Relaxed structures from a DFT study of these cases:
- a 2-atom Cu cluster on α-cristobalite SiO2(101) with 4.9 single silanols per nm²
- a single Cu adatom on α-cristobalite SiO2(101) with 4.9 single silanols per nm²
- a 3-atom Cu cluster on α-cristobalite SiO2(101) with 4.9 single silanols per nm²
- a 4-atom Cu cluster on α-cristobalite SiO2(101) with 4.9 single silanols per nm²
- a 5-atom Cu cluster on α-cristobalite SiO2(101) with 4.9 single silanols per nm²
- a 6-atom Cu cluster on α-cristobalite SiO2(101) with 4.9 single silanols per nm²

They can include metastable forms and reference structures, such as a clean host or a free molecule. Learned potentials proposed many of the starting structures, and made any amorphous part.

A slab (Cu5H16O64Si32, net moment 1 μB), relaxed in rev-vdW-DF2 with the first 40 atoms held:
117
Lattice="12.8567 0 0 -2.0524 12.6918 0 0 0 26.8" pbc="T T F"
H 7.08 2.814 2
H 3.353 5.987 2
H -0.375 9.16 2
H 8.755 12.333 2
H 1.73 0.184 2.474
H 10.859 3.357 2.474
H 7.132 6.53 2.474
H 3.405 9.703 2.474
O 5.86 1.102 3.332
O 2.133 4.275 3.332
O 11.262 7.448 3.332
O 7.535 10.621 3.332
Si 6.589 2.542 3.355
Si 2.862 5.715 3.355
Si -0.866 8.888 3.355
Si 8.264 12.061 3.355
Si 2.254 0.294 3.843
O 9.267 0.518 3.774
Si 11.383 3.467 3.843
O 5.539 3.691 3.774
Si 7.656 6.64 3.843
O 1.812 6.864 3.774
Si 3.929 9.813 3.843
O 10.941 10.037 3.774
O 0 2.816 3.898
O 9.129 5.989 3.898
O 5.402 9.162 3.898
O 1.675 12.335 3.898
Si 5.232 0.017 4.345
O 2.383 1.84 4.29
Si 1.505 3.19 4.345
O 11.512 5.013 4.29
Si 10.634 6.363 4.345
O 7.785 8.186 4.29
Si 6.907 9.536 4.345
O 4.058 11.359 4.29
O 7.806 2.578 4.414
O 4.078 5.75 4.414
O 0.351 8.923 4.414
O 9.48 12.096 4.414
Si 9.102 1.712 4.861
O 10.413 2.674 4.893
Si 5.38 4.892 4.855
O 6.691 5.847 4.892
Si 1.651 8.059 4.875
O 2.961 9.019 4.891
Si 10.783 11.236 4.876
O -0.766 12.197 4.889
O 5.252 0.674 5.832
O 10.646 6.997 5.845
O 6.924 10.183 5.836
O 1.556 3.799 5.86
O 8.862 1.086 6.337
O 5.168 4.285 6.343
O 1.444 7.466 6.375
O 10.607 10.674 6.393
Si 4.643 0.383 7.304
O 0.125 2.126 7.314
Si 0.916 3.544 7.329
Si 10.053 6.786 7.337
O 5.541 8.497 7.315
Si 6.288 9.939 7.311
O 1.839 11.632 7.278
O 9.297 5.344 7.399
O 3.582 1.565 7.691
O -0.103 4.76 7.673
O 9.016 7.977 7.7
O 5.24 11.126 7.665
Si 9.441 1.261 7.846
Si 5.75 4.51 7.842
Si 2.015 7.633 7.9
Si -1.711 10.865 7.926
O 10.903 0.571 7.976
O 7.206 3.801 7.995
O 3.487 6.963 8.035
O -0.24 10.211 8.12
O 9.645 2.844 8.185
O 5.938 6.067 8.225
O 2.162 9.2 8.298
O 5.819 0.454 8.416
Si 12.393 1.065 8.402
Si 8.736 4.17 8.362
O 11.261 6.834 8.425
Si 5.011 7.4 8.402
O 7.481 9.995 8.417
Si 1.313 10.58 8.417
O -1.578 12.428 8.36
O 2.068 3.53 8.496
Si 3.455 2.743 8.8
O 4.697 3.781 8.843
Si -0.318 5.905 8.817
Si 8.795 9.14 8.829
Si 5.071 12.256 8.835
O 8.424 0.544 8.881
O 0.999 6.853 8.909
O 10.108 10.092 8.912
O 12.443 1.809 9.861
O 5.058 7.957 9.926
O 1.488 11.252 9.9
O 8.781 4.639 9.966
O -0.737 5.214 10.244
O 4.787 11.506 10.249
O 3.53 2.126 10.344
H 9.683 4.722 10.345
H 5.914 8.209 10.313
O 8.422 8.511 10.293
H 2.381 11.194 10.293
H 3.1 1.267 10.514
H 11.757 1.575 10.526
H -0.306 4.372 10.475
H 9.121 8.096 10.82
Cu 7.713 3.216 11.116
H 5.17 11.907 11.075
Cu 5.491 2.337 11.17
Cu 9.522 1.727 11.913
Cu 7.209 1.266 12.304
Cu 6.77 12.376 12.855

A slab (Cu6H16O64Si32), relaxed in r2SCAN+rVV10 with the first 40 atoms held:
118
Lattice="12.8567 0 0 -2.0524 12.6918 0 0 0 26.8" pbc="T T F"
H 7.08 2.814 2
H 3.353 5.987 2
H -0.375 9.16 2
H 8.755 12.333 2
H 1.73 0.184 2.474
H 10.859 3.357 2.474
H 7.132 6.53 2.474
H 3.405 9.703 2.474
O 5.86 1.102 3.332
O 2.133 4.275 3.332
O 11.262 7.448 3.332
O 7.535 10.621 3.332
Si 6.589 2.542 3.355
Si 2.862 5.715 3.355
Si -0.866 8.888 3.355
Si 8.264 12.061 3.355
Si 2.254 0.294 3.843
O 9.267 0.518 3.774
Si 11.383 3.467 3.843
O 5.539 3.691 3.774
Si 7.656 6.64 3.843
O 1.812 6.864 3.774
Si 3.929 9.813 3.843
O 10.941 10.037 3.774
O 0 2.816 3.898
O 9.129 5.989 3.898
O 5.402 9.162 3.898
O 1.675 12.335 3.898
Si 5.232 0.017 4.345
O 2.383 1.84 4.29
Si 1.505 3.19 4.345
O 11.512 5.013 4.29
Si 10.634 6.363 4.345
O 7.785 8.186 4.29
Si 6.907 9.536 4.345
O 4.058 11.359 4.29
O 7.806 2.578 4.414
O 4.078 5.75 4.414
O 0.351 8.923 4.414
O 9.48 12.096 4.414
Si 1.646 8.062 4.849
Si 10.781 11.24 4.842
Si 9.104 1.715 4.852
O 10.404 2.676 4.867
Si 5.38 4.895 4.851
O 6.683 5.851 4.864
O 2.953 9.015 4.866
O -0.774 12.195 4.866
O 5.241 0.653 5.83
O 1.532 3.83 5.827
O 10.634 7.002 5.833
O 6.96 10.168 5.833
O 8.918 1.101 6.336
O 1.402 7.47 6.33
O 10.598 10.643 6.331
O 5.215 4.333 6.353
O 0.055 2.179 7.231
O 5.494 8.513 7.226
Si 4.624 0.422 7.304
Si 0.871 3.577 7.274
O 9.262 5.342 7.328
Si 10.032 6.764 7.307
Si 6.292 9.915 7.277
O 1.828 11.676 7.321
O -0.132 4.794 7.626
O 5.29 11.129 7.621
O 3.6 1.618 7.659
O 9.007 7.956 7.698
Si 1.973 7.652 7.834
Si -1.7 10.882 7.829
Si 9.44 1.296 7.858
Si 5.701 4.553 7.884
O 3.435 6.981 7.935
O -0.257 10.207 8.043
O 10.911 0.668 8.073
O 7.171 3.912 8.108
O 9.566 2.87 8.193
O 2.133 9.213 8.205
O -1.561 12.449 8.174
Si 12.447 1.089 8.34
O 5.834 6.117 8.274
Si 4.931 7.458 8.323
O 5.826 0.463 8.389
O 2.017 3.553 8.409
Si 8.724 4.228 8.37
O 11.219 6.808 8.4
O 7.451 9.905 8.42
Si 1.282 10.576 8.383
O 8.407 0.543 8.85
Si 3.383 2.767 8.788
O 4.629 3.794 8.813
Si -0.331 5.926 8.767
O 0.963 6.89 8.847
Si 8.832 9.157 8.759
O 10.09 10.159 8.816
Si 5.064 12.257 8.765
O 5.018 8.249 9.739
O -0.225 1.71 9.831
O 8.928 4.772 9.906
O 1.372 11.133 9.897
H 0.644 1.613 10.238
O 3.143 2.102 10.246
H 9.834 4.882 10.233
O -0.716 5.251 10.198
O 4.723 11.547 10.186
O 8.731 8.56 10.306
H 5.006 10.632 10.303
H 2.24 11.342 10.26
H -0.175 4.523 10.518
H 5.072 7.697 10.552
H 3.836 2.257 10.913
H 9.479 8.798 10.866
Cu 7.512 7.224 11.177
Cu 7.209 4.88 11.268
Cu 6.548 2.61 11.413
Cu 4.966 4.207 11.795
Cu 3.383 5.815 12.219
Cu 5.646 6.376 12.22

A slab (Cu6H16O64Si32), relaxed in r2SCAN+rVV10 with the first 40 atoms held:
118
Lattice="12.8567 0 0 -2.0524 12.6918 0 0 0 26.8" pbc="T T F"
H 7.08 2.814 2
H 3.353 5.987 2
H -0.375 9.16 2
H 8.755 12.333 2
H 1.73 0.184 2.474
H 10.859 3.357 2.474
H 7.132 6.53 2.474
H 3.405 9.703 2.474
O 5.86 1.102 3.332
O 2.133 4.275 3.332
O 11.262 7.448 3.332
O 7.535 10.621 3.332
Si 6.589 2.542 3.355
Si 2.862 5.715 3.355
Si -0.866 8.888 3.355
Si 8.264 12.061 3.355
Si 2.254 0.294 3.843
O 9.267 0.518 3.774
Si 11.383 3.467 3.843
O 5.539 3.691 3.774
Si 7.656 6.64 3.843
O 1.812 6.864 3.774
Si 3.929 9.813 3.843
O 10.941 10.037 3.774
O 0 2.816 3.898
O 9.129 5.989 3.898
O 5.402 9.162 3.898
O 1.675 12.335 3.898
Si 5.232 0.017 4.345
O 2.383 1.84 4.29
Si 1.505 3.19 4.345
O 11.512 5.013 4.29
Si 10.634 6.363 4.345
O 7.785 8.186 4.29
Si 6.907 9.536 4.345
O 4.058 11.359 4.29
O 7.806 2.578 4.414
O 4.078 5.75 4.414
O 0.351 8.923 4.414
O 9.48 12.096 4.414
Si 1.652 8.068 4.849
Si 10.775 11.237 4.849
Si 9.105 1.72 4.854
O 10.409 2.675 4.863
Si 5.376 4.891 4.853
O 6.68 5.846 4.864
O 2.956 9.019 4.864
O -0.774 12.187 4.868
O 5.298 0.665 5.817
O 1.493 3.827 5.835
O 10.678 7.019 5.809
O 6.925 10.169 5.829
O 5.172 4.316 6.348
O 1.461 7.501 6.348
O 10.554 10.647 6.346
O 8.928 1.155 6.356
O 9.286 5.3 7.23
O 1.906 11.619 7.22
Si 4.691 0.37 7.277
O 0.216 2.077 7.299
Si 0.939 3.523 7.32
Si 10.049 6.72 7.253
Si 6.367 9.92 7.321
O 5.66 8.466 7.364
O 3.635 1.536 7.634
O 9.008 7.899 7.611
O 5.337 11.089 7.72
O -0.123 4.664 7.78
Si -1.688 10.806 7.829
Si 9.467 1.336 7.875
Si 5.724 4.461 7.864
Si 2.03 7.676 7.855
O -0.211 10.186 7.925
O 10.94 0.7 8.037
O 7.209 3.84 7.983
O 3.503 7.045 7.986
O 9.598 2.894 8.285
Si 8.728 4.248 8.341
O 5.859 6.012 8.299
O 11.257 6.763 8.325
O 2.139 9.22 8.304
Si 1.306 10.604 8.328
O -1.623 12.336 8.3
O 5.86 0.402 8.386
Si 12.47 1.041 8.396
O 2.153 3.576 8.378
Si 5.022 7.394 8.404
O 7.621 9.982 8.353
Si 3.436 2.673 8.773
O 4.729 3.644 8.84
Si -0.289 5.93 8.764
O 1.014 6.862 8.818
Si 8.837 9.013 8.764
Si 5.127 12.264 8.828
O 8.456 0.557 8.854
O 10.229 9.907 8.858
O 1.451 11.388 9.742
O 8.949 4.874 9.824
O 12.582 1.677 9.881
O 5.036 7.984 9.91
H 8.616 5.757 10.023
O 3.085 1.971 10.194
O 8.511 8.245 10.154
H 3.419 1.076 10.33
H 0.599 1.702 10.289
O -0.553 5.476 10.334
H 5.884 8.168 10.326
O 4.965 11.671 10.32
H 11.668 4.761 10.47
H 0.947 11.018 10.513
H 4.14 11.224 10.527
Cu 11.169 9.609 10.662
H 9.029 8.479 10.956
Cu -1.082 7.213 11.348
Cu 0.303 9.099 11.801
Cu 9.738 10.753 12.3
Cu -0.79 11.1 12.25
Cu 10.951 8.838 12.79

A slab (Cu6H16O64Si32), relaxed in r2SCAN+rVV10 with the first 40 atoms held:
118
Lattice="12.8567 0 0 -2.0524 12.6918 0 0 0 26.8" pbc="T T F"
H 7.08 2.814 2
H 3.353 5.987 2
H -0.375 9.16 2
H 8.755 12.333 2
H 1.73 0.184 2.474
H 10.859 3.357 2.474
H 7.132 6.53 2.474
H 3.405 9.703 2.474
O 5.86 1.102 3.332
O 2.133 4.275 3.332
O 11.262 7.448 3.332
O 7.535 10.621 3.332
Si 6.589 2.542 3.355
Si 2.862 5.715 3.355
Si -0.866 8.888 3.355
Si 8.264 12.061 3.355
Si 2.254 0.294 3.843
O 9.267 0.518 3.774
Si 11.383 3.467 3.843
O 5.539 3.691 3.774
Si 7.656 6.64 3.843
O 1.812 6.864 3.774
Si 3.929 9.813 3.843
O 10.941 10.037 3.774
O 0 2.816 3.898
O 9.129 5.989 3.898
O 5.402 9.162 3.898
O 1.675 12.335 3.898
Si 5.232 0.017 4.345
O 2.383 1.84 4.29
Si 1.505 3.19 4.345
O 11.512 5.013 4.29
Si 10.634 6.363 4.345
O 7.785 8.186 4.29
Si 6.907 9.536 4.345
O 4.058 11.359 4.29
O 7.806 2.578 4.414
O 4.078 5.75 4.414
O 0.351 8.923 4.414
O 9.48 12.096 4.414
Si 1.647 8.068 4.842
Si 10.78 11.241 4.838
Si 9.105 1.72 4.852
O 10.407 2.676 4.86
Si 5.376 4.892 4.859
O 6.68 5.846 4.862
O 2.956 9.012 4.867
O -0.774 12.193 4.862
O 5.299 0.668 5.815
O 1.538 3.821 5.828
O 10.674 7 5.823
O 6.923 10.105 5.864
O 8.921 1.146 6.346
O 1.403 7.508 6.342
O 10.567 10.646 6.319
O 5.174 4.351 6.369
O 9.199 5.324 7.208
O 1.819 11.683 7.198
Si 4.667 0.402 7.271
O 0.097 2.204 7.306
Si 0.919 3.592 7.296
Si 9.997 6.725 7.253
Si 6.301 9.881 7.338
O 5.483 8.482 7.364
O 3.635 1.594 7.611
O -0.051 4.848 7.618
O 8.996 7.944 7.599
O 5.323 11.108 7.691
Si 1.931 7.736 7.844
Si -1.725 10.881 7.813
Si 9.434 1.353 7.87
Si 5.66 4.513 7.908
O 3.349 7.006 8.039
O -0.262 10.223 7.963
O 10.903 0.718 8.063
O 7.147 3.919 8.082
O 9.55 2.924 8.238
O -1.601 12.44 8.173
Si 8.689 4.28 8.348
O 2.107 9.281 8.255
Si 1.255 10.665 8.318
O 5.825 0.391 8.388
Si 12.437 1.099 8.381
O 2.094 3.587 8.398
O 5.729 6.066 8.362
O 11.144 6.718 8.39
Si 4.866 7.429 8.424
O 7.478 9.842 8.462
Si 8.868 9.084 8.733
O 8.396 0.605 8.842
Si 3.389 2.691 8.775
Si -0.372 5.907 8.782
O 10.1 10.112 8.797
Si 5.105 12.263 8.818
O 4.656 3.692 8.867
O 0.829 7.049 8.859
O 1.433 11.447 9.725
O 8.868 4.977 9.81
O 12.562 1.644 9.892
O 4.936 8.149 9.88
H 0.577 1.876 10.231
O 3.048 1.957 10.179
O -0.542 5.114 10.174
O 8.956 8.359 10.22
H 3.356 1.047 10.284
H 9.709 4.827 10.256
H 8.443 7.55 10.345
O 4.981 11.635 10.296
H 4.612 10.752 10.384
H 1.292 10.906 10.542
H 4.316 7.87 10.563
Cu 0.492 8.002 10.634
H -0.449 5.642 10.993
Cu 10.856 8.236 11.043
Cu -0.412 9.867 11.744
Cu 1.722 9.107 12.288
Cu 1.681 6.753 12.357
Cu -0.442 7.642 12.688

A slab (Cu6H16O64Si32), relaxed in r2SCAN+rVV10 with the first 40 atoms held:
118
Lattice="12.8567 0 0 -2.0524 12.6918 0 0 0 26.8" pbc="T T F"
H 7.08 2.814 2
H 3.353 5.987 2
H -0.375 9.16 2
H 8.755 12.333 2
H 1.73 0.184 2.474
H 10.859 3.357 2.474
H 7.132 6.53 2.474
H 3.405 9.703 2.474
O 5.86 1.102 3.332
O 2.133 4.275 3.332
O 11.262 7.448 3.332
O 7.535 10.621 3.332
Si 6.589 2.542 3.355
Si 2.862 5.715 3.355
Si -0.866 8.888 3.355
Si 8.264 12.061 3.355
Si 2.254 0.294 3.843
O 9.267 0.518 3.774
Si 11.383 3.467 3.843
O 5.539 3.691 3.774
Si 7.656 6.64 3.843
O 1.812 6.864 3.774
Si 3.929 9.813 3.843
O 10.941 10.037 3.774
O 0 2.816 3.898
O 9.129 5.989 3.898
O 5.402 9.162 3.898
O 1.675 12.335 3.898
Si 5.232 0.017 4.345
O 2.383 1.84 4.29
Si 1.505 3.19 4.345
O 11.512 5.013 4.29
Si 10.634 6.363 4.345
O 7.785 8.186 4.29
Si 6.907 9.536 4.345
O 4.058 11.359 4.29
O 7.806 2.578 4.414
O 4.078 5.75 4.414
O 0.351 8.923 4.414
O 9.48 12.096 4.414
Si 10.78 11.243 4.844
Si 9.104 1.719 4.855
O 10.407 2.674 4.864
Si 5.373 4.891 4.852
O 6.681 5.842 4.866
Si 1.651 8.068 4.851
O 2.956 9.018 4.864
O -0.771 12.192 4.864
O 5.283 0.643 5.827
O 1.54 3.837 5.822
O 10.635 6.974 5.841
O 6.951 10.147 5.839
O 5.14 4.313 6.341
O 10.568 10.682 6.339
O 8.914 1.149 6.356
O 1.447 7.511 6.353
O 0.148 2.101 7.196
Si 4.662 0.357 7.283
Si 0.914 3.524 7.271
O 9.239 5.29 7.304
Si 10.031 6.7 7.309
O 5.546 8.448 7.27
Si 6.316 9.871 7.292
O 1.89 11.603 7.273
O 3.604 1.525 7.623
O 5.297 11.068 7.649
O -0.138 4.686 7.664
O 9.015 7.895 7.701
Si -1.717 10.863 7.841
Si 9.432 1.304 7.884
Si 5.664 4.451 7.865
Si 1.985 7.665 7.872
O -0.254 10.202 7.945
O 10.921 0.708 8.049
O 7.138 3.801 7.985
O 3.456 7.029 8.017
Si 12.459 1.086 8.341
O 9.512 2.857 8.333
O 5.805 6.001 8.304
O 2.092 9.206 8.348
O -1.59 12.414 8.273
O 5.838 0.405 8.393
O 2.081 3.533 8.385
Si 8.649 4.222 8.368
O 11.233 6.707 8.387
Si 4.989 7.391 8.373
O 7.48 9.87 8.42
Si 1.255 10.595 8.374
O 8.435 0.475 8.847
Si 3.381 2.649 8.769
O 4.656 3.645 8.839
Si -0.305 5.862 8.758
O 0.974 6.833 8.823
Si 8.85 9.097 8.766
O 10.101 10.093 8.804
Si 5.083 12.209 8.783
O -0.25 1.816 9.793
O 8.768 4.959 9.811
O 1.377 11.367 9.804
O 5.231 7.976 9.868
H 4.97 8.88 10.074
H 0.606 1.724 10.231
O 3.055 1.924 10.185
O -0.498 5.167 10.241
O 4.834 11.482 10.214
H 3.29 0.989 10.257
H -0.617 4.207 10.28
O 8.798 8.51 10.304
H 8.095 7.896 10.543
H 0.822 10.937 10.518
H 8.591 4.463 10.612
H 3.941 11.553 10.567
Cu -0.077 8.736 11.113
Cu 10.384 8.571 11.543
Cu -0.995 6.588 11.649
Cu -1.1 10.497 12.158
Cu -1.059 8.253 13.271
Cu 10.069 9.778 13.621

A slab (Cu6H16O64Si32), relaxed in r2SCAN+rVV10 with the first 40 atoms held:
118
Lattice="12.8567 0 0 -2.0524 12.6918 0 0 0 26.8" pbc="T T F"
H 7.08 2.814 2
H 3.353 5.987 2
H -0.375 9.16 2
H 8.755 12.333 2
H 1.73 0.184 2.474
H 10.859 3.357 2.474
H 7.132 6.53 2.474
H 3.405 9.703 2.474
O 5.86 1.102 3.332
O 2.133 4.275 3.332
O 11.262 7.448 3.332
O 7.535 10.621 3.332
Si 6.589 2.542 3.355
Si 2.862 5.715 3.355
Si -0.866 8.888 3.355
Si 8.264 12.061 3.355
Si 2.254 0.294 3.843
O 9.267 0.518 3.774
Si 11.383 3.467 3.843
O 5.539 3.691 3.774
Si 7.656 6.64 3.843
O 1.812 6.864 3.774
Si 3.929 9.813 3.843
O 10.941 10.037 3.774
O 0 2.816 3.898
O 9.129 5.989 3.898
O 5.402 9.162 3.898
O 1.675 12.335 3.898
Si 5.232 0.017 4.345
O 2.383 1.84 4.29
Si 1.505 3.19 4.345
O 11.512 5.013 4.29
Si 10.634 6.363 4.345
O 7.785 8.186 4.29
Si 6.907 9.536 4.345
O 4.058 11.359 4.29
O 7.806 2.578 4.414
O 4.078 5.75 4.414
O 0.351 8.923 4.414
O 9.48 12.096 4.414
Si 9.107 1.72 4.847
Si 5.375 4.886 4.848
Si 1.657 8.069 4.849
Si 10.774 11.237 4.847
O 10.407 2.678 4.864
O 6.676 5.847 4.866
O 2.955 9.028 4.861
O -0.775 12.187 4.865
O 5.295 0.664 5.821
O 1.502 3.835 5.83
O 10.65 6.992 5.834
O 6.9 10.172 5.834
O 8.941 1.126 6.341
O 5.166 4.25 6.317
O 1.53 7.487 6.347
O 10.516 10.648 6.326
O 1.789 11.677 7.184
Si 4.62 0.396 7.257
O 0.143 2.134 7.272
Si 0.897 3.565 7.301
O 9.2 5.339 7.262
Si 9.999 6.743 7.287
Si 6.313 9.94 7.316
O 5.566 8.505 7.352
O 3.6 1.596 7.594
O -0.14 4.735 7.721
O 9.001 7.958 7.655
O 5.283 11.119 7.717
Si 5.702 4.427 7.833
Si -1.744 10.822 7.819
Si 9.475 1.348 7.854
Si 2.013 7.726 7.878
O -0.281 10.155 7.875
O 7.175 3.797 8.012
O 10.929 0.697 8.087
O 9.607 2.914 8.212
O 5.852 6.002 8.151
O 3.48 7.099 8.157
O 2.108 9.292 8.242
O -1.589 12.38 8.206
Si 8.692 4.239 8.344
Si 1.209 10.635 8.286
O 5.772 0.401 8.401
Si 12.479 1.056 8.372
O 2.089 3.599 8.393
O 11.169 6.737 8.406
Si 5.046 7.37 8.377
O 7.513 9.987 8.396
O 8.412 0.605 8.827
Si 3.385 2.703 8.76
O 4.676 3.68 8.832
Si -0.331 5.95 8.771
O 0.944 6.927 8.778
Si 8.815 9.111 8.779
O 10.12 10.057 8.846
Si 5.078 12.321 8.78
O 1.264 11.453 9.691
O 8.782 4.854 9.843
O -0.199 1.665 9.865
O 5.352 7.845 9.925
H 0.698 1.665 10.225
O 3.043 1.964 10.164
H 6.279 7.924 10.204
O 8.435 8.476 10.229
H 3.355 1.056 10.272
H 9.627 4.797 10.299
O -0.584 5.416 10.309
O 4.856 11.756 10.316
H 1.18 10.871 10.5
H 0.047 4.778 10.664
H 9.111 7.992 10.714
H 5.646 11.682 10.862
Cu 3.369 10.504 11.126
Cu 3.831 8.223 11.21
Cu 0.206 7.205 11.504
Cu -0.516 9.405 11.501
Cu 1.736 8.957 11.793
Cu 2.355 6.69 12.238

A slab (Cu6H16O64Si32), relaxed in r2SCAN+rVV10 with the first 40 atoms held:
118
Lattice="12.8567 0 0 -2.0524 12.6918 0 0 0 26.8" pbc="T T F"
H 7.08 2.814 2
H 3.353 5.987 2
H -0.375 9.16 2
H 8.755 12.333 2
H 1.73 0.184 2.474
H 10.859 3.357 2.474
H 7.132 6.53 2.474
H 3.405 9.703 2.474
O 5.86 1.102 3.332
O 2.133 4.275 3.332
O 11.262 7.448 3.332
O 7.535 10.621 3.332
Si 6.589 2.542 3.355
Si 2.862 5.715 3.355
Si -0.866 8.888 3.355
Si 8.264 12.061 3.355
Si 2.254 0.294 3.843
O 9.267 0.518 3.774
Si 11.383 3.467 3.843
O 5.539 3.691 3.774
Si 7.656 6.64 3.843
O 1.812 6.864 3.774
Si 3.929 9.813 3.843
O 10.941 10.037 3.774
O 0 2.816 3.898
O 9.129 5.989 3.898
O 5.402 9.162 3.898
O 1.675 12.335 3.898
Si 5.232 0.017 4.345
O 2.383 1.84 4.29
Si 1.505 3.19 4.345
O 11.512 5.013 4.29
Si 10.634 6.363 4.345
O 7.785 8.186 4.29
Si 6.907 9.536 4.345
O 4.058 11.359 4.29
O 7.806 2.578 4.414
O 4.078 5.75 4.414
O 0.351 8.923 4.414
O 9.48 12.096 4.414
Si 5.373 4.89 4.848
Si 1.657 8.07 4.846
Si 9.107 1.721 4.85
O 10.407 2.68 4.863
O 6.679 5.843 4.866
O 2.956 9.025 4.863
Si 10.775 11.237 4.854
O -0.774 12.187 4.864
O 5.27 0.628 5.837
O 1.521 3.836 5.825
O 10.657 6.978 5.837
O 6.911 10.175 5.827
O 8.939 1.149 6.348
O 5.136 4.298 6.331
O 1.507 7.496 6.344
O 10.542 10.668 6.348
O 0.167 2.076 7.212
Si 4.633 0.366 7.295
Si 0.894 3.52 7.273
O 9.178 5.336 7.268
Si 10.002 6.727 7.287
O 5.567 8.485 7.304
Si 6.299 9.937 7.296
O 1.781 11.652 7.275
O 3.611 1.575 7.621
O 9.011 7.946 7.64
O -0.187 4.66 7.67
O 5.259 11.107 7.673
Si 5.669 4.451 7.849
Si 9.437 1.347 7.876
Si 1.987 7.686 7.878
Si 11.094 10.819 7.864
O 7.134 3.791 7.985
O -0.297 10.165 7.969
O 10.915 0.738 8.097
O 3.466 7.077 8.124
O 5.833 6.015 8.237
O 9.542 2.912 8.281
Si 8.643 4.249 8.339
O 2.076 9.233 8.317
O -1.63 12.371 8.292
O 5.79 0.382 8.422
Si 12.466 1.071 8.364
O 2.063 3.568 8.387
O 11.173 6.694 8.403
Si 5.02 7.396 8.363
O 7.496 9.971 8.379
Si 1.21 10.6 8.371
Si -0.344 5.864 8.733
O 8.395 0.577 8.825
Si 3.372 2.694 8.766
O 4.645 3.694 8.844
O 0.931 6.84 8.75
Si 8.783 9.085 8.77
Si 5.083 12.256 8.819
O 10.086 10.034 8.861
O -0.182 1.79 9.814
O 8.763 4.98 9.789
O 1.323 11.348 9.805
O 5.256 8.005 9.883
H 0.709 1.723 10.186
O 3.021 1.98 10.184
H 6.176 8.178 10.152
O 8.372 8.397 10.19
H 3.393 1.103 10.341
O -0.497 5.247 10.255
O 5.024 11.648 10.307
H -0.32 4.306 10.38
H 8.875 7.629 10.479
H 8.692 4.437 10.577
H 1.403 10.778 10.601
H 4.344 10.995 10.562
Cu 3.793 8.362 11.231
Cu 0.316 6.737 11.455
Cu -0.621 8.879 11.631
Cu 2.618 6.418 11.918
Cu 1.619 8.553 11.993
Cu 3.059 10.3 12.313

A slab (Cu6H16O64Si32), relaxed in r2SCAN+rVV10 with the first 40 atoms held:
118
Lattice="12.8567 0 0 -2.0524 12.6918 0 0 0 26.8" pbc="T T F"
H 7.08 2.814 2
H 3.353 5.987 2
H -0.375 9.16 2
H 8.755 12.333 2
H 1.73 0.184 2.474
H 10.859 3.357 2.474
H 7.132 6.53 2.474
H 3.405 9.703 2.474
O 5.86 1.102 3.332
O 2.133 4.275 3.332
O 11.262 7.448 3.332
O 7.535 10.621 3.332
Si 6.589 2.542 3.355
Si 2.862 5.715 3.355
Si -0.866 8.888 3.355
Si 8.264 12.061 3.355
Si 2.254 0.294 3.843
O 9.267 0.518 3.774
Si 11.383 3.467 3.843
O 5.539 3.691 3.774
Si 7.656 6.64 3.843
O 1.812 6.864 3.774
Si 3.929 9.813 3.843
O 10.941 10.037 3.774
O 0 2.816 3.898
O 9.129 5.989 3.898
O 5.402 9.162 3.898
O 1.675 12.335 3.898
Si 5.232 0.017 4.345
O 2.383 1.84 4.29
Si 1.505 3.19 4.345
O 11.512 5.013 4.29
Si 10.634 6.363 4.345
O 7.785 8.186 4.29
Si 6.907 9.536 4.345
O 4.058 11.359 4.29
O 7.806 2.578 4.414
O 4.078 5.75 4.414
O 0.351 8.923 4.414
O 9.48 12.096 4.414
Si 1.65 8.067 4.84
Si 9.104 1.718 4.851
O 10.407 2.675 4.862
Si 5.379 4.891 4.853
O 6.677 5.851 4.863
O 2.954 9.017 4.867
Si 10.778 11.238 4.852
O -0.775 12.191 4.862
O 5.28 0.678 5.812
O 1.522 3.822 5.83
O 10.66 7.008 5.824
O 6.909 10.174 5.826
O 8.913 1.137 6.342
O 1.46 7.472 6.335
O 10.577 10.651 6.343
O 5.193 4.323 6.354
O 1.749 11.765 7.234
Si 4.626 0.465 7.266
Si 0.907 3.618 7.306
O 9.223 5.366 7.268
Si 10.014 6.775 7.28
Si 6.295 9.99 7.302
O 0.122 2.209 7.354
O 5.518 8.564 7.354
O 3.627 1.688 7.589
O -0.08 4.862 7.623
O 9.011 7.99 7.63
O 5.279 11.188 7.647
Si 1.985 7.759 7.829
Si 9.44 1.35 7.86
Si 5.708 4.521 7.877
Si -1.748 10.867 7.858
O 10.903 0.704 8.047
O -0.274 10.228 8.031
O 7.18 3.907 8.083
O 3.428 7.091 8.094
O 2.126 9.326 8.148
O 9.582 2.922 8.207
O 5.825 6.097 8.239
O -1.615 12.431 8.216
Si 1.25 10.683 8.325
O 5.784 0.465 8.388
Si 12.427 1.095 8.403
O 2.096 3.67 8.397
Si 8.724 4.277 8.366
O 11.186 6.788 8.396
Si 4.972 7.447 8.374
O 7.495 10.011 8.381
O 8.395 0.615 8.844
Si 3.396 2.78 8.764
Si -0.344 5.952 8.781
O 0.909 7.041 8.848
Si 8.792 9.13 8.763
Si 5.063 12.325 8.796
O 4.675 3.77 8.862
O 10.095 10.086 8.855
O 1.51 11.382 9.768
O 12.503 1.641 9.919
O 8.917 4.908 9.851
O 5.09 8.023 9.923
O 3.059 2.045 10.169
O -0.513 5.203 10.195
H 5.978 8.242 10.245
O 8.397 8.449 10.187
H 3.41 1.159 10.312
H 0.497 1.922 10.273
H 9.737 4.69 10.307
O 4.89 11.666 10.26
H 8.899 7.685 10.486
H 1.361 10.793 10.549
H 4.011 11.349 10.498
Cu 1.104 7.834 10.689
H -0.202 5.662 11.005
Cu 3.493 8.322 11.157
Cu -0.459 9.453 11.536
Cu 1.709 9.212 12.379
Cu 2.191 6.843 12.536
Cu -0.064 7.432 12.704
